Relaxed structures: I-42d CuGaTe2(110) on F-43m BAs(110)

2 cells of CuGaTe2(110) on 6 of BAs(110), with [1-10] along [1-1-1]; the film is strained by −2.2% and −2.5% in the plane and +1.8% along its normal. The learned potential PET-MAD placed the film on the substrate, for up to three pairs of terminations. DFT then relaxed up to 6 Å on each side of the interface, with the rest of the substrate held and the rest of the film rigid, and the same atoms of each slab alone.

The interface (84 As, 84 B, 22 Cu, 22 Ga and 44 Te atoms), relaxed in r2SCAN+rVV10:
256
Lattice="6.7606 4.7805 0 -6.7606 9.5609 0 0 0 60.48" pbc="T T F"
As -0.004 1.116 7.212
As -3.384 5.897 7.212
As -0.004 5.897 7.212
As 3.377 5.897 7.212
As -3.384 10.677 7.212
As -0.004 10.677 7.212
B 1.687 2.119 7.739
B -1.693 6.899 7.739
B 1.687 6.899 7.739
B 5.068 6.899 7.739
B -1.693 11.68 7.739
B 1.687 11.68 7.739
B -0.001 4.776 9.038
B 3.379 4.776 9.038
B -3.381 9.556 9.038
B -0.001 9.556 9.038
B 3.379 9.556 9.038
B -0.001 14.337 9.038
As -1.69 3.611 9.053
As 1.69 3.611 9.053
As 5.07 3.611 9.053
As -5.071 8.392 9.053
As -1.69 8.392 9.053
As 1.69 8.392 9.053
As 0.003 1.188 10.739
As -3.378 5.969 10.739
As 0.003 5.969 10.739
As 3.383 5.969 10.739
As -3.378 10.749 10.739
As 0.003 10.749 10.739
B 1.693 2.383 10.756
B -1.688 7.164 10.756
B 1.693 7.164 10.756
B 5.073 7.164 10.756
B -1.688 11.944 10.756
B 1.693 11.944 10.756
B 0 0 12.431
As -1.69 3.585 12.431
As 1.69 3.585 12.431
As 5.07 3.585 12.431
B -3.38 4.78 12.431
B 0 4.781 12.431
B 3.38 4.78 12.431
As -5.07 8.366 12.431
As -1.69 8.366 12.431
As 1.69 8.366 12.431
B -3.38 9.561 12.431
B 0 9.561 12.431
As 0 1.195 14.121
B -1.69 2.39 14.121
B 1.69 2.39 14.121
As -3.38 5.976 14.121
As 0 5.976 14.121
As 3.38 5.976 14.121
B -5.07 7.171 14.121
B -1.69 7.171 14.121
B 1.69 7.171 14.121
As -3.38 10.756 14.121
As 0 10.756 14.121
B -1.69 11.951 14.121
B 0 0 15.812
As -1.69 3.585 15.812
As 1.69 3.585 15.812
As 5.07 3.585 15.812
B -3.38 4.78 15.812
B 0 4.781 15.812
B 3.38 4.78 15.812
As -5.07 8.366 15.812
As -1.69 8.366 15.812
As 1.69 8.366 15.812
B -3.38 9.561 15.812
B 0 9.561 15.812
As 0 1.195 17.502
B -1.69 2.39 17.502
B 1.69 2.39 17.502
As -3.38 5.976 17.502
As 0 5.976 17.502
As 3.38 5.976 17.502
B -5.07 7.171 17.502
B -1.69 7.171 17.502
B 1.69 7.171 17.502
As -3.38 10.756 17.502
As 0 10.756 17.502
B -1.69 11.951 17.502
B 0 0 19.192
As -1.69 3.585 19.192
As 1.69 3.585 19.192
As 5.07 3.585 19.192
B -3.38 4.78 19.192
B 0 4.781 19.192
B 3.38 4.78 19.192
As -5.07 8.366 19.192
As -1.69 8.366 19.192
As 1.69 8.366 19.192
B -3.38 9.561 19.192
B 0 9.561 19.192
As 0 1.195 20.882
B -1.69 2.39 20.882
B 1.69 2.39 20.882
As -3.38 5.976 20.882
As 0 5.976 20.882
As 3.38 5.976 20.882
B -5.07 7.171 20.882
B -1.69 7.171 20.882
B 1.69 7.171 20.882
As -3.38 10.756 20.882
As 0 10.756 20.882
B -1.69 11.951 20.882
B 0 0 22.572
As -1.69 3.585 22.572
As 1.69 3.585 22.572
As 5.07 3.585 22.572
B -3.38 4.78 22.572
B 0 4.781 22.572
B 3.38 4.78 22.572
As -5.07 8.366 22.572
As -1.69 8.366 22.572
As 1.69 8.366 22.572
B -3.38 9.561 22.572
B 0 9.561 22.572
As 0 1.195 24.262
B -1.69 2.39 24.262
B 1.69 2.39 24.262
As -3.38 5.976 24.262
As 0 5.976 24.262
As 3.38 5.976 24.262
B -5.07 7.171 24.262
B -1.69 7.171 24.262
B 1.69 7.171 24.262
As -3.38 10.756 24.262
As 0 10.756 24.262
B -1.69 11.951 24.262
As 1.701 3.602 25.925
B 0.005 4.777 25.942
B 6.746 4.782 25.939
As -1.695 8.37 25.931
B 3.369 9.555 25.937
As -1.701 3.589 25.962
B 3.397 4.789 25.977
As -5.083 8.373 25.954
As 1.703 8.356 25.954
B 0.008 9.544 25.966
B -3.378 9.569 25.953
As -1.68 13.141 25.957
As -0.028 1.239 27.6
B 1.684 2.367 27.567
As -3.413 5.973 27.613
As 0.03 5.995 27.604
B -1.702 7.116 27.576
As -3.349 10.79 27.626
B 1.666 11.941 27.645
B -1.692 2.45 27.696
As 3.398 5.954 27.719
B 1.726 7.185 27.656
As -0.015 10.721 27.679
B -1.647 11.971 27.655
B -0.006 0.027 29.23
As 1.65 3.578 29.191
As -1.795 8.354 29.179
As -5.071 8.492 29.239
B -3.354 4.819 29.322
B 0.071 4.874 29.314
B -3.367 9.608 29.3
As -1.653 3.697 29.405
B 3.46 4.583 29.373
As 1.697 8.29 29.436
B -0.01 9.405 29.355
As -1.603 13.017 29.463
Ga 0.919 6.154 30.828
Te 0.662 1.697 30.981
Te -2.735 6.44 31.013
Cu -3.069 10.49 31.05
Cu -1.685 2.573 31.433
Te 3.42 5.462 31.435
Ga -5.15 7.464 31.401
Te -0.203 10.338 31.424
Cu 4.423 4.014 33.293
Te 3.828 8.681 33.345
Ga 1.129 8.819 33.255
Te 0.265 6.39 33.426
Te -3.117 11.183 33.484
Te 0.247 13.37 33.45
Ga 1.077 1.457 33.639
Cu -2.206 6.271 33.671
Te 3.698 5.106 35.508
Cu 1.181 5.264 35.554
Te -3.164 7.567 35.573
Ga 4.472 7.576 35.614
Te 0.433 9.939 35.59
Ga -2.159 9.976 35.616
Cu 1.072 12.363 35.617
Te 0.31 2.884 35.665
Cu 1.12 1.636 37.746
Ga 4.512 4.012 37.75
Ga -2.249 6.402 37.75
Te 0.351 6.399 37.703
Cu 1.12 8.807 37.746
Te 0.351 13.57 37.703
Te 3.642 8.73 37.791
Te -3.118 11.12 37.791
Te 0.265 2.753 39.866
Ga 1.13 5.207 39.909
Cu 4.502 7.612 39.907
Te 0.265 9.923 39.866
Cu -2.259 10.003 39.907
Ga 1.13 12.378 39.909
Te 3.73 5.207 39.953
Te -3.03 7.597 39.953
Te 3.731 8.79 42.026
Te -3.029 11.18 42.026
Ga 1.131 1.621 42.073
Cu 4.5 4.027 42.069
Te 0.262 6.339 42.114
Cu -2.261 6.417 42.069
Ga 1.131 8.792 42.073
Te 0.262 13.51 42.114
Te 3.645 5.143 44.189
Cu 1.122 5.222 44.23
Te -3.116 7.533 44.189
Ga 4.511 7.598 44.232
Ga -2.25 9.988 44.232
Cu 1.122 12.393 44.23
Te 0.35 2.817 44.276
Te 0.35 9.987 44.276
Te 0.351 6.399 46.349
Te 0.351 13.57 46.349
Cu 1.12 1.636 46.392
Ga 4.512 4.012 46.396
Ga -2.249 6.402 46.396
Te 3.642 8.73 46.436
Cu 1.12 8.807 46.392
Te -3.118 11.12 46.436
Te 0.289 2.735 48.513
Ga 1.107 5.205 48.548
Cu 4.521 7.605 48.537
Te 0.289 9.905 48.513
Cu -2.239 9.995 48.537
Ga 1.107 12.376 48.548
Te 3.715 5.2 48.632
Te -3.046 7.59 48.632
Te 3.807 8.865 50.635
Te -2.953 11.255 50.635
Ga 1.212 1.588 50.709
Te 0.216 6.349 50.721
Ga 1.212 8.759 50.709
Te 0.216 13.519 50.721
Cu 4.398 4.239 50.94
Cu -2.363 6.63 50.94
Cu 1.491 4.833 52.232
Cu 1.491 12.004 52.232
Ga 4.727 7.074 52.274
Ga -2.033 9.465 52.274
Te 0.435 2.65 52.962
Te 0.435 9.82 52.962
Te 3.724 5.025 53.296
Te -3.037 7.415 53.296

The strained slab of I-42d CuGaTe2(110) alone (22 Cu, 22 Ga and 44 Te atoms), relaxed in r2SCAN+rVV10:
88
Lattice="6.7606 4.7805 0 -6.7606 9.5609 0 0 0 35.84" pbc="T T F"
Te 3.834 5.117 6.721
Te -2.927 7.507 6.721
Te 0.382 2.649 7.014
Te 0.382 9.82 7.013
Ga 1.551 4.856 7.703
Cu 4.749 7.164 7.747
Cu -2.012 9.555 7.747
Ga 1.551 12.026 7.703
Cu 4.365 4.191 9.05
Cu -2.396 6.581 9.05
Ga 1.141 1.555 9.27
Ga 1.14 8.726 9.27
Te 3.749 8.852 9.267
Te -3.011 11.242 9.266
Te 0.179 6.304 9.357
Te 0.179 13.475 9.357
Te 3.662 5.168 11.352
Te -3.099 7.558 11.352
Ga 4.529 7.626 11.447
Ga -2.231 10.016 11.447
Te 0.368 2.797 11.474
Cu 1.13 5.206 11.452
Te 0.368 9.968 11.474
Cu 1.13 12.377 11.452
Cu 1.121 1.646 13.595
Ga 4.513 4.021 13.599
Ga -2.248 6.412 13.599
Te 0.352 6.409 13.552
Te 3.644 8.739 13.64
Cu 1.121 8.816 13.595
Te -3.117 11.129 13.64
Te 0.352 13.58 13.552
Te 0.266 2.762 15.715
Te 0.266 9.933 15.715
Ga 1.132 5.217 15.758
Te 3.731 5.216 15.802
Te -3.029 7.607 15.802
Cu 4.503 7.622 15.756
Cu -2.257 10.012 15.756
Ga 1.132 12.388 15.758
Ga 1.133 1.631 17.922
Cu 4.501 4.036 17.918
Cu -2.259 6.426 17.918
Ga 1.133 8.802 17.922
Te 3.733 8.799 17.875
Te -3.028 11.189 17.875
Te 0.263 6.349 17.962
Te 0.263 13.52 17.962
Te 3.646 5.152 20.038
Te -3.114 7.543 20.038
Te 0.351 2.826 20.124
Cu 1.123 5.232 20.079
Ga 4.512 7.607 20.081
Ga -2.249 9.997 20.081
Te 0.351 9.997 20.124
Cu 1.123 12.402 20.079
Cu 1.121 1.646 22.24
Ga 4.513 4.021 22.245
Ga -2.248 6.412 22.245
Te 0.352 6.409 22.198
Cu 1.121 8.816 22.24
Te 0.352 13.58 22.198
Te 3.644 8.739 22.285
Te -3.117 11.129 22.285
Te 0.291 2.744 24.361
Ga 1.109 5.215 24.397
Cu 4.522 7.615 24.386
Te 0.291 9.915 24.361
Cu -2.238 10.005 24.386
Ga 1.109 12.386 24.397
Te 3.716 5.209 24.48
Te -3.044 7.6 24.48
Te 3.809 8.874 26.484
Te -2.952 11.264 26.484
Ga 1.213 1.597 26.558
Te 0.217 6.358 26.57
Ga 1.213 8.768 26.558
Te 0.217 13.529 26.57
Cu 4.399 4.249 26.789
Cu -2.361 6.639 26.789
Cu 1.492 4.843 28.081
Ga 4.729 7.084 28.123
Ga -2.032 9.474 28.123
Cu 1.492 12.013 28.081
Te 0.437 2.659 28.811
Te 0.437 9.83 28.811
Te 3.725 5.034 29.145
Te -3.036 7.425 29.145
